Relaxed crystal structures

CoCl2·2H2O (C2/m), relaxed in r2SCAN+U+rVV10:
{"group": "C2/m", "cell": {"a": 7.232, "b": 8.457, "c": 3.511, "beta": 97.61}, "sites": [["Co", "2a", 0, 0, 0], ["O", "4g", 0, 0.2395, 0], ["H", "8j", 0.09, 0.3074, 0.1532], ["Cl", "4i", 0.2418, 0, 0.5619]]}

CoN2O2F4 (P-1), relaxed in r2SCAN+U+rVV10:
{"group": "P-1", "cell": {"a": 3.871, "b": 5.736, "c": 10.257, "alpha": 74.99, "beta": 79.94, "gamma": 88.8}, "sites": [["Co", "2i", 0.0747, 0.0772, 0.3462], ["N", "2i", 0.2328, 0.9186, 0.9527], ["N", "2i", 0.4794, 0.3938, 0.7497], ["O", "2i", 0.2027, 0.7222, 0.9645], ["O", "2i", 0.4836, 0.4354, 0.6402], ["F", "2i", 0.0096, 0.7751, 0.4955], ["F", "2i", 0.1354, 0.8993, 0.2044], ["F", "2i", 0.1415, 0.3931, 0.215], ["F", "2i", 0.4231, 0.9226, 0.66]]}

CoN2O2F4 (P-1), relaxed in r2SCAN+U+rVV10:
{"group": "P-1", "cell": {"a": 3.897, "b": 5.924, "c": 10.208, "alpha": 87.72, "beta": 83.44, "gamma": 90}, "sites": [["Co", "2i", 0.9544, 0.9963, 0.152], ["F", "2i", 0.0002, 0.2076, -0.0007], ["F", "2i", 0.9227, 0.2419, 0.2578], ["F", "2i", 0.9209, 0.7424, 0.2602], ["F", "2i", 0.4536, -0.0033, 0.1543], ["N", "2i", 0.4218, 0.4893, 0.2488], ["O", "2i", 0.457, 0.4991, 0.1389], ["O", "2i", 0.3879, 0.4817, 0.3589], ["N", "2i", 0.4301, -0.0706, 0.4824]]}

CoN2O2F4 (Cm), relaxed in r2SCAN+U+rVV10:
{"group": "Cm", "cell": {"a": 19.098, "b": 3.909, "c": 6.263, "beta": 99.99}, "sites": [["Co", "2a", 0, 0, 0], ["Co", "2a", 0.1956, 0, 0.8731], ["N", "2a", 0.3154, 0, 0.8206], ["N", "2a", 0.3622, 0, 0.7419], ["N", "2a", 0.5042, 0, 0.4942], ["N", "2a", 0.7052, 0, 0.3531], ["O", "2a", 0.4501, 0, 0.393], ["O", "2a", 0.5587, 0, 0.5935], ["O", "2a", 0.6485, 0, 0.2717], ["O", "2a", 0.762, 0, 0.4359], ["F", "2a", 0.0465, 0, 0.2894], ["F", "2a", 0.1028, 0, 0.9256], ["F", "2a", 0.184, 0, 0.5804], ["F", "2a", 0.2358, 0, 0.1568], ["F", "2a", 0.5063, 0, 0.9947], ["F", "2a", 0.701, 0, 0.8674], ["F", "2a", 0.9139, 0, 0.0908], ["F", "2a", 0.9739, 0, 0.7022]]}

CoN2O2F4 (P2/m), relaxed in r2SCAN+U+rVV10:
{"group": "P2/m", "cell": {"a": 7.465, "b": 3.895, "c": 9.06, "beta": 110.23}, "sites": [["Co", "2m", 0.0588, 0, 0.3538], ["N", "1b", 0, 0.5, 0], ["N", "1h", 0.5, 0.5, 0.5], ["N", "2m", 0.4828, 0, 0.054], ["O", "2n", 0.1539, 0.5, 0.0751], ["O", "2n", 0.4359, 0.5, 0.5945], ["F", "2m", 0.0643, 0, 0.8629], ["F", "2m", 0.1648, 0, 0.5949], ["F", "2m", 0.3073, 0, 0.3638], ["F", "2n", 0.0667, 0.5, 0.3544]]}
